Relaxed structures from a DFT study of these cases:
- MoO2Cl2 adsorbed on a full inhibitor layer of bis(dimethylamino)dimethylsilane (bound by SiMe2(NMe2)2 + H* → SiC4H12N* + C2H7N; 2.0 per nm²) on β-Si3N4(0001) with 6.0 OH and 6.0 NH per nm²
- the reaction O-H* + MoO2Cl2 → O-MoO2Cl* + HCl at a full inhibitor layer of bis(dimethylamino)dimethylsilane (bound by SiMe2(NMe2)2 + H* → SiC4H12N* + C2H7N; 2.0 per nm²) on β-Si3N4(0001) with 6.0 OH and 6.0 NH per nm²
- the reaction O-[C4H12NSi]* + MoO2Cl2 → O-MoOCl2(O[C4H12NSi])* at a full inhibitor layer of bis(dimethylamino)dimethylsilane (bound by SiMe2(NMe2)2 + H* → SiC4H12N* + C2H7N; 2.0 per nm²) on β-Si3N4(0001) with 6.0 OH and 6.0 NH per nm²
- MoO2Cl2 adsorbed on a full inhibitor layer of bis(dimethylamino)dimethylsilane (bound by SiMe2(NMe2)2 + H* → SiC4H12N* + C2H7N; 2.0 per nm²), less one molecule per cell, on β-Si3N4(0001) with 6.0 OH and 6.0 NH per nm²
- the reaction O-H* + MoO2Cl2 → O-MoO2Cl* + HCl at a full inhibitor layer of bis(dimethylamino)dimethylsilane (bound by SiMe2(NMe2)2 + H* → SiC4H12N* + C2H7N; 2.0 per nm²), less one molecule per cell, on β-Si3N4(0001) with 6.0 OH and 6.0 NH per nm²
- the reaction O-[C4H12NSi]* + MoO2Cl2 → O-MoOCl2(O[C4H12NSi])* at a full inhibitor layer of bis(dimethylamino)dimethylsilane (bound by SiMe2(NMe2)2 + H* → SiC4H12N* + C2H7N; 2.0 per nm²), less one molecule per cell, on β-Si3N4(0001) with 6.0 OH and 6.0 NH per nm²

They can include metastable forms and reference structures, such as a clean host or a free molecule. Learned potentials proposed many of the starting structures, and made any amorphous part.

A slab (C12H69N63O9Si48), relaxed in r2SCAN+rVV10 with the first 60 atoms held:
201
Lattice="13.1581 0 0 -6.5791 11.3953 0 0 0 25" pbc="T T F"
H 10.907 0.976 6
H 6.859 1.361 6
H 1.971 1.461 6
H 4.328 4.775 6
H 0.28 5.159 6
H 8.55 5.26 6
H -2.251 8.573 6
H 6.859 8.958 6
H 1.971 9.058 6
H 4.546 1.866 6.36
H -0.657 2.727 6.36
H 9.269 3.005 6.359
H -2.033 5.664 6.36
H 5.922 6.525 6.36
H 2.689 6.803 6.359
H 4.546 9.463 6.36
H -0.657 10.323 6.36
H -3.89 10.602 6.359
N 8.772 0 7.197
Si 10.487 0.212 7.197
Si 7.731 1.379 7.197
Si 1.52 2.207 7.197
N -0.203 2.392 7.197
N 4.609 2.426 7.197
N 8.752 2.779 7.197
N 2.193 3.798 7.197
Si 3.908 4.011 7.197
Si 1.152 5.177 7.197
Si 8.099 6.006 7.197
N -1.97 6.225 7.197
N 6.376 6.191 7.197
N 2.173 6.577 7.197
N -4.386 7.597 7.197
Si -2.672 7.809 7.197
Si 7.731 8.975 7.197
Si 1.52 9.804 7.197
N -0.203 9.989 7.197
N 4.609 10.023 7.197
N -4.406 10.375 7.197
N 4.386 0 8.649
N 10.985 1.02 8.649
N 1.97 1.372 8.649
N 6.783 1.406 8.649
Si 5.059 1.591 8.649
Si -1.152 2.42 8.649
Si 9.251 3.586 8.649
N -2.193 3.799 8.649
N 4.406 4.818 8.649
N 0.203 5.205 8.649
N 8.549 5.171 8.649
Si -1.52 5.389 8.649
Si 5.427 6.218 8.649
Si 2.672 7.384 8.649
N 4.386 7.597 8.649
N -2.173 8.617 8.649
N 1.97 8.969 8.649
N 6.782 9.003 8.649
Si 5.059 9.188 8.649
Si -1.152 10.017 8.649
Si -3.908 11.183 8.649
N 8.77 0.002 10.12
Si 10.491 0.199 10.102
Si 7.738 1.391 10.097
Si 1.508 2.209 10.096
N -0.218 2.392 10.098
N 4.617 2.411 10.105
N 8.765 2.789 10.095
N 2.191 3.799 10.121
Si 3.912 3.999 10.104
Si 1.159 5.188 10.098
Si 8.087 6.008 10.093
N -1.96 6.21 10.104
N 6.36 6.19 10.098
N 2.186 6.586 10.094
N -4.388 7.598 10.12
Si -2.667 7.797 10.102
Si 7.738 8.987 10.1
Si 1.507 9.807 10.092
N -0.219 9.99 10.097
N 4.62 10.008 10.105
N -4.394 10.387 10.098
N 1.973 1.383 11.54
N 6.798 1.43 11.549
N 8.557 5.181 11.532
N 1.975 8.978 11.53
N 10.981 1.002 11.556
Si 5.078 1.587 11.57
Si -1.158 2.402 11.563
Si 9.252 3.602 11.551
N 4.401 4.8 11.56
N 0.22 5.225 11.551
Si -1.5 5.385 11.569
Si 5.422 6.2 11.565
Si 2.673 7.4 11.55
N -2.178 8.599 11.558
N 6.802 9.02 11.555
Si 5.083 9.182 11.571
Si -1.159 9.999 11.562
Si -3.91 11.198 11.557
N -2.189 3.796 11.665
N 4.389 7.594 11.666
N -2.192 11.393 11.668
N -0.136 2.404 12.922
N 6.45 6.198 12.917
N -0.131 10 12.914
Si 10.487 0.228 13.023
Si 7.73 1.338 13.011
Si 1.542 2.215 13.003
N 4.58 2.45 12.991
N 8.759 2.723 12.955
Si 3.904 4.032 13.033
Si 1.145 5.142 13.017
Si 8.129 6.009 12.997
N -1.994 6.249 12.984
N 2.174 6.526 12.954
Si -2.667 7.827 13.029
Si 7.727 8.934 13.023
Si 1.547 9.809 12.99
N 4.589 10.05 12.984
N -4.407 10.323 12.963
N 2.202 3.793 13.162
N -4.369 7.588 13.164
N 2.206 11.385 13.152
H 4.091 1.825 13.632
H 9.544 2.627 13.596
H -2.459 5.624 13.642
H 2.954 6.445 13.603
H 4.139 9.421 13.648
H -3.628 10.239 13.613
H -0.584 2.746 13.761
H 5.993 6.484 13.772
H -0.572 10.347 13.755
H 8.444 4.188 14.127
H 1.847 0.408 14.172
H 6.015 1.966 14.185
H 1.859 7.999 14.151
O 10.941 1.122 14.298
O 2.044 1.355 14.31
O 6.763 1.356 14.326
O 4.381 4.926 14.302
O 8.629 5.134 14.289
O 0.196 5.161 14.349
H -0.524 5.811 14.272
O -2.187 8.718 14.298
O 2.052 8.946 14.29
H 6.088 9.621 14.308
O 6.782 8.943 14.359
Si -2.007 8.751 15.949
H -0.671 10.828 15.942
Si 11.068 1.113 15.955
H 0.12 2.248 15.964
H -1.201 3.408 15.963
Si 4.308 5.018 15.965
H 1.971 5.872 15.95
H 6.096 6.714 16.044
H 3.147 7.188 15.993
H 0.398 9.432 15.968
H 6.801 5.111 16.14
H 3.242 10.007 16.143
H 9.022 2.469 16.249
H -3.775 6.616 16.237
H -4.46 8.976 16.2
H 4.662 8.958 16.222
H -3.674 10.55 16.229
H 8.62 0.762 16.278
H 4.765 1.58 16.292
C -0.873 2.449 16.375
H -2.663 5.271 16.419
C 2.925 6.188 16.377
C -0.545 9.822 16.354
H 5.996 2.832 16.503
C 5.955 5.716 16.474
N 5.063 11 16.53
C 9.365 1.492 16.604
N -1.77 7.175 16.581
C -3.584 9.513 16.572
H 2.414 2.137 16.658
N 4.011 3.509 16.708
C 4.191 9.85 16.658
C -2.894 6.28 16.784
H 6.815 9.891 16.828
C 5.025 2.486 16.858
H -0.289 5.725 16.936
H 0.433 0.237 17.012
H 1.942 3.81 16.952
H 0.262 7.394 17.066
C 2.708 3.064 17.165
C 6.334 10.8 17.198
C -0.576 6.729 17.27
H -0.452 9.93 17.438
H -0.769 2.578 17.455
H 2.795 6.279 17.459
H 6.012 5.817 17.56
H 9.364 1.519 17.697
H -3.629 9.525 17.663
H 3.976 9.616 17.712
H -3.157 6.196 17.85
H 5.137 2.189 17.91
H 2.714 2.876 18.248
H 6.207 10.694 18.286
H -0.728 6.69 18.359

A slab (C12Cl2H69MoN63O11Si48), relaxed in r2SCAN+rVV10 with the first 60 atoms held:
206
Lattice="13.1581 0 0 -6.5791 11.3953 0 0 0 30" pbc="T T F"
H 10.907 0.976 6
H 6.859 1.361 6
H 1.971 1.461 6
H 4.328 4.775 6
H 0.28 5.159 6
H 8.55 5.26 6
H -2.251 8.573 6
H 6.859 8.958 6
H 1.971 9.058 6
H 4.546 1.866 6.36
H -0.657 2.727 6.36
H 9.269 3.005 6.359
H -2.033 5.664 6.36
H 5.922 6.525 6.36
H 2.689 6.803 6.359
H 4.546 9.463 6.36
H -0.657 10.323 6.36
H -3.89 10.602 6.359
N 8.772 0 7.197
Si 10.487 0.212 7.197
Si 7.731 1.379 7.197
Si 1.52 2.207 7.197
N -0.203 2.392 7.197
N 4.609 2.426 7.197
N 8.752 2.779 7.197
N 2.193 3.798 7.197
Si 3.908 4.011 7.197
Si 1.152 5.177 7.197
Si 8.099 6.006 7.197
N -1.97 6.225 7.197
N 6.376 6.191 7.197
N 2.173 6.577 7.197
N -4.386 7.597 7.197
Si -2.672 7.809 7.197
Si 7.731 8.975 7.197
Si 1.52 9.804 7.197
N -0.203 9.989 7.197
N 4.609 10.023 7.197
N -4.406 10.375 7.197
N 4.386 0 8.649
N 10.985 1.02 8.649
N 1.97 1.372 8.649
N 6.783 1.406 8.649
Si 5.059 1.591 8.649
Si -1.152 2.42 8.649
Si 9.251 3.586 8.649
N -2.193 3.799 8.649
N 4.406 4.818 8.649
N 0.203 5.205 8.649
N 8.549 5.171 8.649
Si -1.52 5.389 8.649
Si 5.427 6.218 8.649
Si 2.672 7.384 8.649
N 4.386 7.597 8.649
N -2.173 8.617 8.649
N 1.97 8.969 8.649
N 6.782 9.003 8.649
Si 5.059 9.188 8.649
Si -1.152 10.017 8.649
Si -3.908 11.183 8.649
N 8.767 -0.001 10.116
Si 10.486 0.199 10.103
Si 7.738 1.392 10.098
Si 1.506 2.21 10.091
N -0.221 2.388 10.1
N 4.62 2.413 10.103
N 8.755 2.799 10.103
N 2.196 3.797 10.106
Si 3.914 3.999 10.103
Si 1.163 5.181 10.094
Si 8.091 6.005 10.11
N -1.963 6.217 10.088
N 6.362 6.189 10.107
N 2.186 6.583 10.094
N -4.388 7.598 10.123
Si -2.67 7.802 10.101
Si 7.737 8.986 10.096
Si 1.505 9.805 10.094
N -0.221 9.987 10.096
N 4.611 10.005 10.101
N -4.39 10.382 10.092
N 1.974 1.379 11.525
N 6.798 1.412 11.545
N 0.216 5.199 11.539
Si -1.501 5.371 11.531
N 1.953 8.966 11.535
N 6.792 9.028 11.543
Si -3.903 11.204 11.542
N 10.965 0.999 11.56
Si 5.085 1.592 11.567
Si -1.17 2.394 11.564
Si 9.239 3.601 11.575
N 4.407 4.797 11.563
N 8.555 5.193 11.577
Si 5.423 6.196 11.576
Si 2.664 7.391 11.556
N -2.186 8.618 11.56
Si 5.069 9.182 11.567
Si -1.158 10.009 11.559
N 4.391 0.005 11.665
N 10.961 3.79 11.651
N 4.384 7.589 11.672
N -0.148 2.369 12.921
N -2.002 6.259 12.89
N -0.159 9.993 12.936
N -4.396 10.331 12.944
Si 10.46 0.234 13.031
Si 7.723 1.348 13.017
Si 1.533 2.204 12.987
N 4.592 2.447 12.992
N 8.715 2.734 12.951
Si 3.898 4.019 13.025
Si 1.137 5.114 13.003
Si 8.115 6.027 13.035
N 6.436 6.186 12.954
N 2.155 6.511 12.956
Si -2.67 7.808 13.005
Si 7.717 8.964 13.006
Si 1.528 9.801 12.995
N 4.557 10.048 12.969
N 2.206 3.771 13.095
N -4.38 7.616 13.143
N 2.18 11.378 13.155
H 4.094 1.824 13.628
H 2.935 6.417 13.604
H 4.115 9.417 13.637
H -3.636 10.285 13.616
H -2.189 5.647 13.676
H -0.533 10.548 13.697
H -0.616 2.604 13.787
H 9.286 2.905 13.77
H 5.964 6.472 13.803
H 1.858 7.975 14.12
H 1.812 0.412 14.174
H 6.013 1.964 14.198
H 6.03 9.688 14.196
O 10.935 1.07 14.337
O 6.735 1.321 14.322
O 2.039 1.352 14.294
O 4.309 4.9 14.331
O 2.037 8.923 14.284
O 6.747 9.038 14.311
O 0.312 5.013 14.392
O -2.179 8.493 14.414
O 8.557 5.301 14.472
H -0.577 5.337 14.582
O -2.095 5.255 15.441
H -4.355 9.985 15.896
H -0.401 10.715 15.911
H -3.033 11.158 15.906
Si 10.947 0.939 15.998
Si 4.08 4.823 15.987
H 1.764 5.742 15.989
Mo 9.53 5.783 16.02
Si -2.083 8.95 15.973
H 0.42 9.161 16.017
H -0.128 2.262 16.097
H 2.983 7.021 16.11
H 8.539 0.345 16.193
H 4.636 1.382 16.237
H 6.538 4.856 16.245
H -0.363 6.736 16.151
H 4.741 8.775 16.205
H 3.255 9.733 16.194
H 8.766 2.083 16.262
H -1.542 3.279 16.341
C -3.386 10.215 16.333
C 2.722 6.01 16.437
C -0.446 9.721 16.368
H 5.817 6.442 16.452
Cl 8.065 7.571 16.454
N 5.02 10.837 16.523
C 9.193 1.128 16.581
H 2.149 1.862 16.643
C -1.106 2.307 16.581
H 5.748 2.696 16.602
N 3.718 3.258 16.563
H 1.647 3.544 16.719
C 5.689 5.385 16.683
C 4.23 9.631 16.671
C 4.761 2.293 16.834
H 6.827 9.826 16.817
H 0.363 0.185 16.956
C 2.416 2.844 17.044
N -2.206 7.408 17.002
C -0.834 6.825 17.126
C 6.31 10.72 17.175
O 9.173 4.728 17.276
H -0.346 9.879 17.447
H -3.532 10.395 17.4
H 2.602 6.04 17.523
H -0.891 5.834 17.575
H 9.153 1.1 17.673
H -0.947 2.263 17.661
H 4.074 9.375 17.73
H 5.732 5.271 17.768
H -0.217 7.468 17.755
H 4.764 1.994 17.892
H 2.394 2.787 18.143
H 6.211 10.63 18.267
C -2.642 7.731 18.392
H -3.642 8.151 18.4
H 7.131 7.382 18.5
H -1.948 8.447 18.844
H -2.634 6.819 18.99
Cl 6.762 7.549 19.731

A slab (C12ClH68MoN63O11Si48), relaxed in r2SCAN+rVV10 with the first 60 atoms held:
204
Lattice="13.1581 0 0 -6.5791 11.3953 0 0 0 30" pbc="T T F"
H 10.907 0.976 6
H 6.859 1.361 6
H 1.971 1.461 6
H 4.328 4.775 6
H 0.28 5.159 6
H 8.55 5.26 6
H -2.251 8.573 6
H 6.859 8.958 6
H 1.971 9.058 6
H 4.546 1.866 6.36
H -0.657 2.727 6.36
H 9.269 3.005 6.359
H -2.033 5.664 6.36
H 5.922 6.525 6.36
H 2.689 6.803 6.359
H 4.546 9.463 6.36
H -0.657 10.323 6.36
H -3.89 10.602 6.359
N 8.772 0 7.197
Si 10.487 0.212 7.197
Si 7.731 1.379 7.197
Si 1.52 2.207 7.197
N -0.203 2.392 7.197
N 4.609 2.426 7.197
N 8.752 2.779 7.197
N 2.193 3.798 7.197
Si 3.908 4.011 7.197
Si 1.152 5.177 7.197
Si 8.099 6.006 7.197
N -1.97 6.225 7.197
N 6.376 6.191 7.197
N 2.173 6.577 7.197
N -4.386 7.597 7.197
Si -2.672 7.809 7.197
Si 7.731 8.975 7.197
Si 1.52 9.804 7.197
N -0.203 9.989 7.197
N 4.609 10.023 7.197
N -4.406 10.375 7.197
N 4.386 0 8.649
N 10.985 1.02 8.649
N 1.97 1.372 8.649
N 6.783 1.406 8.649
Si 5.059 1.591 8.649
Si -1.152 2.42 8.649
Si 9.251 3.586 8.649
N -2.193 3.799 8.649
N 4.406 4.818 8.649
N 0.203 5.205 8.649
N 8.549 5.171 8.649
Si -1.52 5.389 8.649
Si 5.427 6.218 8.649
Si 2.672 7.384 8.649
N 4.386 7.597 8.649
N -2.173 8.617 8.649
N 1.97 8.969 8.649
N 6.782 9.003 8.649
Si 5.059 9.188 8.649
Si -1.152 10.017 8.649
Si -3.908 11.183 8.649
N 8.767 0 10.116
Si 10.487 0.199 10.103
Si 7.738 1.392 10.098
Si 1.506 2.21 10.091
N -0.222 2.388 10.099
N 4.62 2.413 10.104
N 8.756 2.799 10.104
N 2.196 3.796 10.107
Si 3.914 3.999 10.104
Si 1.163 5.181 10.092
Si 8.091 6.005 10.111
N -1.964 6.217 10.087
N 6.362 6.189 10.107
N 2.187 6.582 10.093
N 8.77 7.598 10.123
Si -2.671 7.803 10.1
Si 7.737 8.986 10.096
Si 1.506 9.805 10.093
N -0.221 9.988 10.095
N 4.611 10.005 10.101
N -4.39 10.382 10.093
N 1.973 1.379 11.527
N 6.799 1.41 11.545
N 0.216 5.2 11.537
Si -1.502 5.372 11.531
N 1.954 8.966 11.534
N 6.792 9.029 11.544
Si -3.904 11.204 11.543
N 10.967 0.998 11.559
Si 5.085 1.591 11.567
Si -1.17 2.395 11.563
Si 9.239 3.602 11.574
N 4.407 4.797 11.564
N 8.555 5.194 11.579
Si 5.424 6.196 11.575
Si 2.664 7.39 11.554
N -2.187 8.62 11.558
Si 5.069 9.181 11.566
Si -1.158 10.009 11.558
N 4.391 0.005 11.665
N 10.961 3.791 11.651
N 4.384 7.588 11.671
N -0.149 2.373 12.92
N 8.714 2.735 12.95
N -2.002 6.263 12.888
N -0.158 9.993 12.934
N -4.396 10.332 12.946
Si 10.462 0.234 13.031
Si 7.724 1.347 13.016
Si 1.532 2.205 12.988
N 4.592 2.446 12.992
Si 3.898 4.017 13.026
Si 1.136 5.114 13.001
Si 8.116 6.027 13.041
N 6.435 6.188 12.953
N 2.155 6.511 12.956
Si -2.67 7.811 13.004
Si 7.717 8.963 13.008
Si 1.529 9.801 12.993
N 4.557 10.046 12.971
N 2.206 3.772 13.096
N -4.379 7.617 13.144
N 2.182 11.377 13.156
H 4.092 1.822 13.627
H 2.937 6.413 13.601
H 4.099 9.414 13.628
H -3.636 10.284 13.616
H -2.187 5.655 13.678
H -0.535 10.544 13.697
H -0.61 2.639 13.78
H 9.268 2.924 13.776
H 5.964 6.477 13.801
H 1.86 7.97 14.106
H 1.81 0.417 14.182
H 6.012 1.96 14.193
H 6.013 9.67 14.167
O 10.941 1.067 14.335
O 6.737 1.32 14.321
O 2.035 1.357 14.299
O 4.31 4.896 14.334
O 2.037 8.918 14.279
O 6.743 9.038 14.31
O 0.3 5.008 14.382
O -2.179 8.503 14.41
O 8.552 5.304 14.477
H -0.58 5.355 14.576
O -2.097 5.289 15.433
H -4.343 10.001 15.929
H -0.387 10.724 15.895
H -3.017 11.171 15.886
Si 10.962 0.983 15.996
Si 4.088 4.835 15.989
H 1.728 5.639 16.003
Mo 9.525 5.801 16.026
Si -2.072 8.959 15.968
H 0.432 9.168 15.993
H -0.066 2.232 16.067
H -0.353 6.755 16.126
H 2.882 6.977 16.107
H 4.694 8.838 16.136
H 8.788 2.161 16.159
H 3.219 9.806 16.179
H 8.553 0.428 16.29
H 4.753 1.39 16.33
H -1.448 3.309 16.254
H 6.535 4.952 16.306
H 5.784 6.533 16.334
C -3.363 10.235 16.337
C 2.675 5.955 16.441
C -0.43 9.729 16.351
C -1.047 2.333 16.537
H 5.846 2.755 16.527
Cl 8.095 7.579 16.494
C 9.216 1.246 16.578
N 3.802 3.258 16.585
C 4.193 9.673 16.647
N 4.991 10.879 16.565
H 2.277 1.814 16.694
C 5.665 5.501 16.665
H 1.731 3.479 16.832
H 6.795 9.839 16.773
C 4.891 2.344 16.854
H 0.345 0.188 17.006
N -2.183 7.424 17.002
C 2.534 2.795 17.106
C -0.812 6.839 17.106
C 6.29 10.716 17.185
O 9.191 4.732 17.279
H -0.323 9.885 17.429
H -3.479 10.431 17.405
H -0.865 5.844 17.549
H 2.564 5.986 17.529
H -0.904 2.329 17.621
H 9.188 1.344 17.667
H -0.185 7.477 17.732
H 4.035 9.364 17.691
H 5.69 5.501 17.757
H 4.972 2.119 17.927
H 2.559 2.711 18.204
H 6.204 10.572 18.273
C -2.601 7.746 18.395
H -3.612 8.138 18.413
H -1.917 8.48 18.833
H -2.56 6.836 18.997

A slab (C12H69N63O9Si48), relaxed in r2SCAN+rVV10 with the first 60 atoms held:
201
Lattice="13.1581 0 0 -6.5791 11.3953 0 0 0 25" pbc="T T F"
H 10.907 0.976 6
H 6.859 1.361 6
H 1.971 1.461 6
H 4.328 4.775 6
H 0.28 5.159 6
H 8.55 5.26 6
H -2.251 8.573 6
H 6.859 8.958 6
H 1.971 9.058 6
H 4.546 1.866 6.36
H -0.657 2.727 6.36
H 9.269 3.005 6.359
H -2.033 5.664 6.36
H 5.922 6.525 6.36
H 2.689 6.803 6.359
H 4.546 9.463 6.36
H -0.657 10.323 6.36
H -3.89 10.602 6.359
N 8.772 0 7.197
Si 10.487 0.212 7.197
Si 7.731 1.379 7.197
Si 1.52 2.207 7.197
N -0.203 2.392 7.197
N 4.609 2.426 7.197
N 8.752 2.779 7.197
N 2.193 3.798 7.197
Si 3.908 4.011 7.197
Si 1.152 5.177 7.197
Si 8.099 6.006 7.197
N -1.97 6.225 7.197
N 6.376 6.191 7.197
N 2.173 6.577 7.197
N -4.386 7.597 7.197
Si -2.672 7.809 7.197
Si 7.731 8.975 7.197
Si 1.52 9.804 7.197
N -0.203 9.989 7.197
N 4.609 10.023 7.197
N -4.406 10.375 7.197
N 4.386 0 8.649
N 10.985 1.02 8.649
N 1.97 1.372 8.649
N 6.783 1.406 8.649
Si 5.059 1.591 8.649
Si -1.152 2.42 8.649
Si 9.251 3.586 8.649
N -2.193 3.799 8.649
N 4.406 4.818 8.649
N 0.203 5.205 8.649
N 8.549 5.171 8.649
Si -1.52 5.389 8.649
Si 5.427 6.218 8.649
Si 2.672 7.384 8.649
N 4.386 7.597 8.649
N -2.173 8.617 8.649
N 1.97 8.969 8.649
N 6.782 9.003 8.649
Si 5.059 9.188 8.649
Si -1.152 10.017 8.649
Si -3.908 11.183 8.649
N 8.771 0.001 10.119
Si 10.491 0.201 10.105
Si 7.739 1.39 10.097
Si 1.507 2.211 10.092
N -0.22 2.395 10.098
N 4.617 2.411 10.103
N 8.764 2.79 10.096
N 2.191 3.801 10.119
Si 3.912 3.999 10.104
Si 1.159 5.19 10.099
Si 8.086 6.008 10.094
N -1.962 6.209 10.105
N 6.359 6.19 10.101
N 2.189 6.587 10.097
N 8.77 7.598 10.119
Si -2.667 7.796 10.103
Si 7.738 8.986 10.098
Si 1.51 9.806 10.094
N -0.217 9.985 10.098
N 4.62 10.009 10.106
N -4.393 10.383 10.092
N 1.976 1.379 11.528
N 6.798 1.423 11.546
N 8.55 5.182 11.536
N 1.982 8.98 11.533
Si -3.906 11.196 11.546
N 10.978 1.004 11.56
Si 5.079 1.576 11.561
Si -1.162 2.404 11.562
Si 9.245 3.602 11.555
N 4.406 4.795 11.565
N 0.221 5.231 11.554
Si -1.5 5.386 11.573
Si 5.422 6.198 11.57
Si 2.678 7.401 11.555
N -2.176 8.594 11.559
N 6.801 9.025 11.552
Si 5.081 9.188 11.574
Si -1.154 9.991 11.564
N 10.964 3.799 11.67
N 4.394 7.597 11.67
N -2.188 11.384 11.659
N -0.136 2.397 12.914
N 6.439 6.19 12.934
N -0.127 9.985 12.919
N -4.397 10.322 12.949
Si 10.489 0.242 13.041
Si 7.723 1.334 13.013
Si 1.54 2.207 12.989
N 4.575 2.427 12.982
N 8.742 2.726 12.956
Si 3.904 4.011 13.028
Si 1.157 5.139 13.015
Si 8.121 6.012 13
N -1.993 6.249 12.996
N 2.193 6.519 12.959
Si -2.675 7.829 13.032
Si 7.733 8.94 13.013
Si 1.554 9.81 12.998
N 4.592 10.056 12.997
N 2.201 3.782 13.141
N -4.376 7.588 13.154
N 2.208 11.388 13.159
H 4.068 1.796 13.603
H 9.518 2.647 13.609
H -2.486 5.622 13.633
H 2.97 6.435 13.613
H 4.103 9.43 13.637
H -3.616 10.242 13.597
H -0.585 2.704 13.767
H 5.987 6.519 13.778
H -0.583 10.287 13.77
H 1.855 0.396 14.149
H 1.891 8 14.144
H 5.991 1.937 14.163
H 8.427 4.208 14.168
H -0.547 5.779 14.198
H 6.036 9.584 14.208
O 10.946 1.145 14.308
O 2.047 1.343 14.286
O 6.744 1.338 14.322
O 4.362 4.846 14.341
O 0.206 5.178 14.343
O 8.643 5.152 14.294
O -2.214 8.733 14.299
O 2.077 8.947 14.29
O 6.783 8.972 14.342
H -0.739 3.407 15.828
H 4.62 8.006 15.791
H -4.509 9.996 15.946
Si 10.972 1.398 15.96
H 8.507 1.858 15.999
H 0.248 1.959 15.96
H 9.453 3.345 15.992
Si 4.326 4.689 16.008
H 6.811 4.774 16.034
Si -2.32 8.798 15.965
H -3.145 11.119 15.98
H 2.046 3.705 16.131
H -2.355 5.358 16.111
H 0.146 8.505 16.137
H 3.273 2.459 16.169
H 6.226 3.128 16.178
H -0.299 10.198 16.166
C -0.678 2.425 16.306
H 2.232 7.391 16.334
C 9.415 2.325 16.386
H 8.5 6.252 16.45
H 5.901 6.936 16.372
C -3.515 10.166 16.369
C 3.035 3.463 16.525
C 6.037 4.158 16.496
H -0.982 6.402 16.525
C -0.595 9.207 16.524
H 3.235 9.65 16.514
C 4.895 7.299 16.589
H 5.945 9.826 16.641
N 3.954 6.207 16.697
N -2.864 7.338 16.66
C -2.018 6.167 16.776
H 8.294 7.953 16.875
H 2.384 11.126 16.946
N 4.471 11.351 16.866
C 2.619 6.649 17.046
C 8.918 7.075 17.039
H 13.131 0.011 17.135
H 1.924 5.81 17.07
C 3.29 10.549 17.137
C 5.717 10.713 17.244
H -0.583 2.599 17.382
H -3.63 10.278 17.45
H 9.313 2.411 17.471
H 4.94 7.869 17.525
H 2.973 3.427 17.616
H 6.171 4.199 17.579
H -0.523 9.213 17.614
H -2.033 5.771 17.8
H 2.615 7.126 18.036
H 8.852 6.801 18.101
H 3.275 10.236 18.189
H 5.679 10.399 18.295
